Relaxed structures from a DFT study of S at the (11-24)[1-100] symmetric tilt grain boundary in hcp Ru

They can include metastable forms and reference structures, such as a clean host or a free molecule. Learned potentials proposed many of the starting structures, and made any amorphous part.

A periodic cell (119 Ru and 1 S atoms), relaxed in r2SCAN with the first 20 atoms held:
120
Lattice="4.6836 -6.8859 0 4.6836 6.8859 0 0 0 25.7668" pbc="T T T"
Ru 4.286 -2.728 0
Ru 2.739 0.715 0
Ru 7.423 0.715 0
Ru 4.286 4.158 0
Ru 5.076 -5.179 1.162
Ru 1.949 -1.736 1.162
Ru 6.634 -1.736 1.162
Ru 5.076 1.707 1.162
Ru 4.274 -0.718 1.78
Ru 2.751 2.725 1.78
Ru 7.434 2.725 1.78
Ru 4.275 6.168 1.78
Ru 4.274 -0.718 23.987
Ru 2.751 2.725 23.987
Ru 7.434 2.725 23.987
Ru 4.275 6.168 23.987
Ru 5.076 -5.179 24.605
Ru 1.949 -1.736 24.605
Ru 6.634 -1.736 24.605
Ru 5.076 1.707 24.605
Ru 5.043 -3.053 2.615
Ru 1.979 0.392 2.62
Ru 6.665 0.393 2.618
Ru 5.044 3.831 2.622
Ru 4.257 -5.437 3.562
Ru 2.769 -1.985 3.56
Ru 7.453 -1.984 3.563
Ru 4.251 1.455 3.559
Ru 5.078 -0.925 4.332
Ru 1.952 2.522 4.342
Ru 6.635 2.52 4.338
Ru 5.071 5.96 4.338
Ru 4.295 -3.308 5.19
Ru 2.708 0.137 5.185
Ru 7.407 0.133 5.186
Ru 4.295 3.572 5.203
Ru 5.076 -5.666 6.027
Ru 1.94 -2.239 6.014
Ru 6.634 -2.247 6.019
Ru 5.077 1.2 6.019
Ru 4.255 -1.204 6.827
Ru 2.736 2.248 6.888
Ru 7.417 2.268 6.88
Ru 4.285 5.696 6.876
Ru 5.067 -3.592 7.698
Ru 1.953 -0.124 7.708
Ru 6.685 -0.105 7.693
Ru 5.068 3.334 7.725
Ru 4.285 -5.956 8.559
Ru 2.69 -2.529 8.569
Ru 7.411 -2.524 8.582
Ru 4.283 0.936 8.585
S 5.154 -1.305 8.943
Ru 1.915 1.996 9.341
Ru 6.602 1.986 9.345
Ru 5.105 5.451 9.343
Ru 4.325 -3.837 10.294
Ru 2.661 -0.361 10.289
Ru 7.42 -0.371 10.324
Ru 4.342 3.068 10.282
Ru 5.104 -6.175 11.105
Ru 1.961 -2.708 11.121
Ru 6.706 -2.787 11.212
Ru 5.131 0.77 11.186
Ru 4.445 -1.643 11.552
Ru 2.754 1.734 11.74
Ru 7.437 1.776 11.741
Ru 4.319 5.176 11.747
Ru 5.096 -4.169 12.904
Ru 1.961 -0.709 12.929
Ru 6.651 -0.714 12.902
Ru 5.101 2.733 12.887
Ru 4.279 -1.743 13.931
Ru 2.748 1.712 14.059
Ru 7.444 1.717 14.055
Ru 4.311 5.174 14.061
Ru 6.633 -2.736 14.641
Ru 5.093 0.692 14.645
Ru 5.108 -6.181 14.667
Ru 1.951 -2.745 14.655
Ru 4.34 -3.832 15.492
Ru 2.731 -0.422 15.492
Ru 7.393 -0.405 15.507
Ru 4.332 3.04 15.501
Ru 5.109 -1.458 16.394
Ru 1.926 1.982 16.445
Ru 6.605 1.983 16.439
Ru 5.124 5.431 16.448
Ru 4.302 -5.964 17.216
Ru 2.739 -2.524 17.214
Ru 7.42 -2.525 17.212
Ru 4.304 0.919 17.21
Ru 5.074 -3.577 18.063
Ru 1.969 -0.136 18.069
Ru 6.643 -0.14 18.065
Ru 5.071 3.309 18.07
Ru 4.299 -1.207 18.876
Ru 2.745 2.237 18.889
Ru 7.425 2.235 18.888
Ru 4.294 5.681 18.891
Ru 5.084 -5.694 19.755
Ru 1.953 -2.254 19.755
Ru 6.636 -2.252 19.755
Ru 5.083 1.19 19.754
Ru 4.305 -3.324 20.572
Ru 2.731 0.117 20.573
Ru 7.412 0.119 20.574
Ru 4.306 3.562 20.575
Ru 5.076 -0.937 21.426
Ru 1.957 2.506 21.428
Ru 6.64 2.507 21.428
Ru 5.077 5.95 21.429
Ru 4.258 -5.443 22.205
Ru 2.774 -2 22.206
Ru 7.457 -2 22.206
Ru 4.258 1.442 22.205
Ru 5.046 -3.055 23.149
Ru 1.983 0.388 23.149
Ru 6.665 0.387 23.148
Ru 5.046 3.83 23.149

A periodic cell (119 Ru and 1 S atoms), relaxed in r2SCAN with the first 20 atoms held:
120
Lattice="4.6836 -6.8859 0 4.6836 6.8859 0 0 0 25.7668" pbc="T T T"
Ru 4.286 -2.728 0
Ru 2.739 0.715 0
Ru 7.423 0.715 0
Ru 4.286 4.158 0
Ru 5.076 -5.179 1.162
Ru 1.949 -1.736 1.162
Ru 6.634 -1.736 1.162
Ru 5.076 1.707 1.162
Ru 4.274 -0.718 1.78
Ru 2.751 2.725 1.78
Ru 7.434 2.725 1.78
Ru 4.275 6.168 1.78
Ru 4.274 -0.718 23.987
Ru 2.751 2.725 23.987
Ru 7.434 2.725 23.987
Ru 4.275 6.168 23.987
Ru 5.076 -5.179 24.605
Ru 1.949 -1.736 24.605
Ru 6.634 -1.736 24.605
Ru 5.076 1.707 24.605
Ru 5.041 -3.052 2.62
Ru 1.979 0.39 2.621
Ru 6.664 0.391 2.619
Ru 5.041 3.835 2.621
Ru 4.251 -5.432 3.559
Ru 2.765 -1.992 3.565
Ru 7.452 -1.99 3.564
Ru 4.254 1.452 3.564
Ru 5.069 -0.927 4.339
Ru 1.948 2.516 4.34
Ru 6.631 2.516 4.341
Ru 5.069 5.959 4.341
Ru 4.294 -3.31 5.195
Ru 2.719 0.133 5.195
Ru 7.405 0.126 5.197
Ru 4.294 3.568 5.203
Ru 5.07 -5.682 6.016
Ru 1.939 -2.24 6.018
Ru 6.622 -2.241 6.018
Ru 5.073 1.204 6.021
Ru 4.28 -1.189 6.873
Ru 2.729 2.256 6.881
Ru 7.415 2.256 6.88
Ru 4.283 5.698 6.877
Ru 5.061 -3.567 7.697
Ru 1.943 -0.112 7.705
Ru 6.64 -0.115 7.701
Ru 5.048 3.322 7.699
Ru 4.283 -5.956 8.564
Ru 2.72 -2.486 8.571
Ru 7.413 -2.506 8.557
Ru 4.284 0.935 8.57
Ru 5.097 -1.429 9.317
Ru 6.578 2.018 9.331
Ru 5.09 5.435 9.34
Ru 1.922 1.993 9.369
Ru 2.71 -0.412 10.241
Ru 4.295 -3.812 10.252
Ru 7.352 -0.335 10.282
Ru 4.289 3.045 10.29
Ru 5.048 -6.198 11.116
Ru 1.906 -2.72 11.11
Ru 6.584 -2.669 11.087
Ru 5.095 0.707 11.125
Ru 4.27 -1.686 11.72
Ru 7.403 1.771 11.731
S 2.239 1.998 11.706
Ru 4.257 5.173 11.722
Ru 5.04 -4.12 12.906
Ru 1.95 -0.751 12.94
Ru 6.635 -0.716 12.901
Ru 5.116 2.75 12.94
Ru 2.795 1.682 13.868
Ru 4.301 5.155 14.043
Ru 4.296 -1.706 14.052
Ru 7.426 1.734 14.059
Ru 5.08 -6.189 14.652
Ru 1.945 -2.734 14.663
Ru 6.643 -2.737 14.678
Ru 5.112 0.706 14.661
Ru 4.337 -3.838 15.512
Ru 2.712 -0.388 15.5
Ru 7.406 -0.399 15.498
Ru 4.314 3.023 15.489
Ru 5.123 -1.453 16.443
Ru 1.953 1.981 16.351
Ru 6.612 1.989 16.449
Ru 5.118 5.428 16.439
Ru 4.313 -5.965 17.207
Ru 2.744 -2.52 17.214
Ru 7.426 -2.525 17.213
Ru 4.31 0.922 17.212
Ru 5.089 -3.581 18.063
Ru 1.969 -0.134 18.055
Ru 6.659 -0.134 18.071
Ru 5.075 3.31 18.065
Ru 4.3 -1.206 18.889
Ru 2.741 2.237 18.868
Ru 7.435 2.238 18.891
Ru 4.298 5.682 18.888
Ru 5.089 -5.692 19.753
Ru 6.642 -2.252 19.752
Ru 1.957 -2.249 19.752
Ru 5.088 1.19 19.753
Ru 4.311 -3.322 20.573
Ru 2.732 0.121 20.568
Ru 7.415 0.121 20.575
Ru 4.307 3.561 20.571
Ru 5.08 -0.935 21.429
Ru 1.96 2.507 21.423
Ru 6.643 2.511 21.428
Ru 5.079 5.949 21.425
Ru 4.262 -5.442 22.204
Ru 2.775 -1.998 22.205
Ru 7.458 -1.999 22.204
Ru 4.26 1.443 22.204
Ru 5.048 -3.056 23.147
Ru 1.983 0.388 23.148
Ru 6.667 0.388 23.148
Ru 5.047 3.831 23.146

A slab (120 Ru and 1 S atoms, net moment 7.1 μB), relaxed in r2SCAN with the first 20 atoms held:
121
Lattice="4.6836 -6.8859 0 4.6836 6.8859 0 0 0 37.31" pbc="T T F"
Ru 4.282 -0.715 16.455
Ru 2.748 2.728 16.455
Ru 7.431 2.728 16.455
Ru 4.282 6.171 16.455
Ru 5.079 -5.176 17.073
Ru 1.951 -1.733 17.073
Ru 6.635 -1.733 17.073
Ru 5.079 1.71 17.073
Ru 4.288 -2.728 18.237
Ru 2.741 0.715 18.237
Ru 7.425 0.715 18.237
Ru 4.289 4.158 18.237
Ru 5.077 -5.18 19.399
Ru 1.953 -1.737 19.399
Ru 6.638 -1.737 19.399
Ru 5.076 1.706 19.399
Ru 4.279 -0.718 20.015
Ru 2.751 2.725 20.015
Ru 7.434 2.725 20.015
Ru 4.279 6.168 20.015
Ru 4.287 -1.722 6.493
Ru 2.744 1.72 6.493
Ru 7.427 1.72 6.493
Ru 4.287 5.163 6.493
Ru 5.06 -6.206 7.266
Ru 1.97 -2.763 7.266
Ru 6.654 -2.763 7.266
Ru 5.06 0.68 7.266
Ru 4.314 -3.807 7.983
Ru 2.715 -0.365 7.982
Ru 7.399 -0.365 7.982
Ru 4.314 3.079 7.983
Ru 5.087 -1.439 8.863
Ru 1.944 2.005 8.863
Ru 6.628 2.005 8.863
Ru 5.087 5.447 8.863
Ru 4.294 -5.95 9.701
Ru 2.736 -2.508 9.701
Ru 7.42 -2.508 9.701
Ru 4.294 0.935 9.701
Ru 5.073 -3.574 10.542
Ru 1.957 -0.13 10.541
Ru 6.641 -0.13 10.541
Ru 5.073 3.312 10.542
Ru 4.295 -1.191 11.364
Ru 2.735 2.251 11.365
Ru 7.418 2.251 11.365
Ru 4.295 5.694 11.364
Ru 5.087 -5.692 12.215
Ru 1.944 -2.248 12.215
Ru 6.628 -2.248 12.215
Ru 5.087 1.194 12.215
Ru 4.302 -3.312 13.053
Ru 2.729 0.131 13.053
Ru 7.412 0.132 13.053
Ru 4.302 3.574 13.053
Ru 5.075 -0.923 13.898
Ru 1.955 2.52 13.898
Ru 6.639 2.52 13.898
Ru 5.075 5.963 13.898
Ru 4.259 -5.429 14.676
Ru 2.771 -1.986 14.677
Ru 7.455 -1.987 14.677
Ru 4.26 1.457 14.676
Ru 5.048 -3.056 15.612
Ru 1.982 0.387 15.612
Ru 6.666 0.386 15.612
Ru 5.048 3.83 15.612
Ru 5.047 -3.053 20.855
Ru 1.984 0.388 20.856
Ru 6.667 0.389 20.855
Ru 5.047 3.832 20.855
Ru 4.258 -5.435 21.794
Ru 2.771 -1.993 21.796
Ru 7.454 -1.994 21.795
Ru 4.26 1.449 21.796
Ru 5.075 -0.932 22.576
Ru 1.956 2.511 22.578
Ru 6.639 2.513 22.574
Ru 5.074 5.955 22.576
Ru 4.303 -3.317 23.426
Ru 2.725 0.126 23.425
Ru 7.412 0.126 23.429
Ru 4.303 3.568 23.428
Ru 5.084 -5.684 24.245
Ru 1.946 -2.239 24.246
Ru 6.631 -2.238 24.243
Ru 5.083 1.206 24.242
Ru 4.294 -1.196 25.108
Ru 2.736 2.248 25.105
Ru 7.422 2.243 25.107
Ru 4.294 5.687 25.114
Ru 5.081 -3.579 25.936
Ru 1.955 -0.136 25.942
Ru 6.634 -0.139 25.932
Ru 5.075 3.31 25.941
Ru 4.3 -5.957 26.773
Ru 2.733 -2.509 26.769
Ru 7.411 -2.515 26.779
Ru 4.296 0.931 26.765
Ru 5.07 -1.431 27.605
Ru 1.944 2.006 27.591
Ru 6.641 2.008 27.59
Ru 5.083 5.438 27.609
Ru 4.29 -3.832 28.444
Ru 7.418 -0.382 28.439
Ru 2.739 -0.393 28.451
Ru 4.289 3.06 28.465
Ru 5.065 -6.208 29.328
Ru 1.994 -2.756 29.317
Ru 6.63 -2.751 29.313
Ru 5.095 0.708 29.277
Ru 7.435 1.748 30.031
Ru 4.319 -1.695 30.108
Ru 2.692 1.751 30.083
Ru 4.272 5.196 30.082
Ru 5.052 -4.102 30.822
Ru 1.896 -0.704 30.829
Ru 6.736 -0.673 30.832
Ru 5.127 2.82 30.837
S 4.006 0.286 31.457

A slab (120 Ru and 1 S atoms, net moment 5.4 μB), relaxed in r2SCAN with the first 20 atoms held:
121
Lattice="4.6836 -6.8859 0 4.6836 6.8859 0 0 0 37.31" pbc="T T F"
Ru 4.282 -0.715 16.455
Ru 2.748 2.728 16.455
Ru 7.431 2.728 16.455
Ru 4.282 6.171 16.455
Ru 5.079 -5.176 17.073
Ru 1.951 -1.733 17.073
Ru 6.635 -1.733 17.073
Ru 5.079 1.71 17.073
Ru 4.288 -2.728 18.237
Ru 2.741 0.715 18.237
Ru 7.425 0.715 18.237
Ru 4.289 4.158 18.237
Ru 5.077 -5.18 19.399
Ru 1.953 -1.737 19.399
Ru 6.638 -1.737 19.399
Ru 5.076 1.706 19.399
Ru 4.279 -0.718 20.015
Ru 2.751 2.725 20.015
Ru 7.434 2.725 20.015
Ru 4.279 6.168 20.015
S 3.952 0.226 5.241
Ru 4.243 -1.722 6.457
Ru 2.697 1.744 6.461
Ru 7.457 1.729 6.48
Ru 4.261 5.167 6.495
Ru 6.622 -2.752 7.25
Ru 5.105 0.682 7.225
Ru 5.073 -6.208 7.261
Ru 1.985 -2.754 7.276
Ru 4.319 -3.837 7.991
Ru 2.708 -0.354 8.019
Ru 7.405 -0.361 7.993
Ru 4.302 3.09 8.002
Ru 5.076 -1.441 8.845
Ru 1.929 2.011 8.882
Ru 6.63 2.006 8.852
Ru 5.088 5.44 8.857
Ru 4.289 -5.958 9.707
Ru 2.743 -2.508 9.703
Ru 7.409 -2.503 9.692
Ru 4.301 0.942 9.712
Ru 5.075 -3.575 10.539
Ru 1.96 -0.135 10.534
Ru 6.636 -0.127 10.544
Ru 5.072 3.309 10.536
Ru 4.298 -1.192 11.36
Ru 2.734 2.259 11.371
Ru 7.416 2.252 11.366
Ru 4.297 5.696 11.361
Ru 5.089 -5.693 12.214
Ru 1.943 -2.25 12.212
Ru 6.629 -2.247 12.215
Ru 5.084 1.195 12.213
Ru 4.3 -3.31 13.054
Ru 2.727 0.132 13.054
Ru 7.411 0.134 13.052
Ru 4.301 3.575 13.055
Ru 5.075 -0.923 13.896
Ru 1.955 2.522 13.898
Ru 6.638 2.521 13.897
Ru 5.075 5.963 13.898
Ru 4.258 -5.428 14.678
Ru 2.771 -1.984 14.676
Ru 7.455 -1.984 14.679
Ru 4.26 1.457 14.677
Ru 5.047 -3.056 15.61
Ru 1.982 0.386 15.61
Ru 6.665 0.386 15.611
Ru 5.048 3.829 15.611
Ru 5.046 -3.054 20.854
Ru 1.984 0.389 20.855
Ru 6.667 0.389 20.855
Ru 5.046 3.832 20.855
Ru 4.259 -5.437 21.796
Ru 2.771 -1.994 21.796
Ru 7.455 -1.994 21.796
Ru 4.259 1.449 21.796
Ru 5.075 -0.932 22.576
Ru 1.956 2.512 22.577
Ru 6.639 2.512 22.577
Ru 5.075 5.954 22.576
Ru 4.304 -3.317 23.426
Ru 2.726 0.127 23.426
Ru 7.41 0.126 23.426
Ru 4.304 3.569 23.426
Ru 5.083 -5.683 24.243
Ru 1.946 -2.24 24.243
Ru 6.63 -2.24 24.243
Ru 5.084 1.203 24.243
Ru 4.294 -1.198 25.111
Ru 2.736 2.245 25.111
Ru 7.419 2.245 25.11
Ru 4.294 5.688 25.111
Ru 5.077 -3.579 25.938
Ru 1.952 -0.136 25.938
Ru 6.636 -0.136 25.938
Ru 5.077 3.307 25.938
Ru 4.3 -5.955 26.77
Ru 2.729 -2.512 26.77
Ru 7.413 -2.512 26.77
Ru 4.3 0.931 26.77
Ru 5.08 -1.442 27.603
Ru 1.95 2.002 27.603
Ru 6.633 2.002 27.603
Ru 5.08 5.444 27.603
Ru 4.287 -3.831 28.451
Ru 2.743 -0.389 28.452
Ru 7.426 -0.389 28.452
Ru 4.287 3.055 28.451
Ru 5.058 -6.191 29.32
Ru 1.971 -2.748 29.319
Ru 6.654 -2.748 29.319
Ru 5.058 0.695 29.32
Ru 4.313 -1.701 30.047
Ru 2.717 1.742 30.047
Ru 7.4 1.742 30.047
Ru 4.313 5.185 30.047
Ru 5.083 -4.108 30.816
Ru 1.948 -0.663 30.817
Ru 6.632 -0.663 30.817
Ru 5.083 2.778 30.816

A slab (119 Ru and 1 S atoms, net moment 6.5 μB), relaxed in r2SCAN with the first 20 atoms held:
120
Lattice="4.6836 -6.8859 0 4.6836 6.8859 0 0 0 37.31" pbc="T T F"
Ru 4.282 -0.715 16.455
Ru 2.748 2.728 16.455
Ru 7.431 2.728 16.455
Ru 4.282 6.171 16.455
Ru 5.079 -5.176 17.073
Ru 1.951 -1.733 17.073
Ru 6.635 -1.733 17.073
Ru 5.079 1.71 17.073
Ru 4.288 -2.728 18.237
Ru 2.741 0.715 18.237
Ru 7.425 0.715 18.237
Ru 4.289 4.158 18.237
Ru 5.077 -5.18 19.399
Ru 1.953 -1.737 19.399
Ru 6.638 -1.737 19.399
Ru 5.076 1.706 19.399
Ru 4.279 -0.718 20.015
Ru 2.751 2.725 20.015
Ru 7.434 2.725 20.015
Ru 4.279 6.168 20.015
Ru 4.287 -1.722 6.493
Ru 2.744 1.72 6.493
Ru 7.427 1.72 6.493
Ru 4.287 5.163 6.493
Ru 5.059 -6.206 7.266
Ru 1.97 -2.763 7.266
Ru 6.654 -2.763 7.266
Ru 5.059 0.68 7.266
Ru 4.314 -3.807 7.983
Ru 2.715 -0.365 7.982
Ru 7.399 -0.365 7.982
Ru 4.314 3.079 7.983
Ru 5.087 -1.439 8.863
Ru 1.944 2.005 8.863
Ru 6.628 2.005 8.863
Ru 5.087 5.447 8.863
Ru 4.294 -5.95 9.701
Ru 2.736 -2.508 9.701
Ru 7.42 -2.507 9.701
Ru 4.294 0.936 9.701
Ru 5.073 -3.574 10.542
Ru 1.957 -0.13 10.541
Ru 6.641 -0.13 10.541
Ru 5.073 3.312 10.541
Ru 4.295 -1.191 11.364
Ru 2.735 2.251 11.365
Ru 7.418 2.251 11.365
Ru 4.295 5.694 11.364
Ru 5.086 -5.691 12.215
Ru 1.944 -2.248 12.215
Ru 6.628 -2.248 12.215
Ru 5.086 1.194 12.215
Ru 4.302 -3.312 13.053
Ru 2.728 0.132 13.053
Ru 7.412 0.132 13.053
Ru 4.302 3.574 13.053
Ru 5.075 -0.923 13.898
Ru 1.955 2.52 13.898
Ru 6.639 2.52 13.898
Ru 5.075 5.963 13.898
Ru 4.259 -5.429 14.677
Ru 2.771 -1.987 14.677
Ru 7.455 -1.987 14.677
Ru 4.259 1.457 14.677
Ru 5.048 -3.056 15.612
Ru 1.982 0.387 15.611
Ru 6.666 0.387 15.612
Ru 5.048 3.83 15.612
Ru 5.047 -3.055 20.857
Ru 1.984 0.387 20.857
Ru 6.667 0.389 20.855
Ru 5.047 3.833 20.855
Ru 4.258 -5.437 21.794
Ru 2.772 -1.99 21.794
Ru 7.455 -1.993 21.796
Ru 4.261 1.449 21.797
Ru 5.075 -0.932 22.578
Ru 1.957 2.512 22.578
Ru 6.639 2.513 22.575
Ru 5.075 5.956 22.574
Ru 4.303 -3.316 23.425
Ru 2.727 0.125 23.427
Ru 7.409 0.128 23.426
Ru 4.303 3.569 23.424
Ru 5.084 -5.683 24.242
Ru 1.946 -2.246 24.247
Ru 6.631 -2.238 24.246
Ru 5.084 1.198 24.247
Ru 4.299 -1.199 25.116
Ru 2.738 2.248 25.111
Ru 7.419 2.25 25.105
Ru 4.29 5.688 25.107
Ru 5.079 -3.582 25.938
Ru 1.954 -0.132 25.934
Ru 6.634 -0.132 25.937
Ru 5.074 3.305 25.934
Ru 4.297 -5.956 26.756
Ru 2.729 -2.51 26.772
Ru 7.412 -2.507 26.787
Ru 4.3 0.931 26.762
Ru 5.079 -1.44 27.605
Ru 1.95 2.01 27.606
Ru 6.634 2.006 27.604
Ru 5.079 5.445 27.591
Ru 2.742 -0.387 28.45
Ru 4.283 3.054 28.449
Ru 4.294 -3.84 28.454
Ru 7.424 -0.372 28.468
Ru 5.069 -6.185 29.281
Ru 6.653 -2.775 29.333
Ru 1.945 -2.731 29.326
Ru 5.062 0.699 29.294
Ru 4.386 5.171 30.015
Ru 4.265 -1.76 30.052
Ru 2.728 1.739 30.067
Ru 7.39 1.819 30.058
S 6.443 -0.768 30.643
Ru 5.09 -4.204 30.822
Ru 1.949 -0.623 30.818
Ru 5.074 2.789 30.818
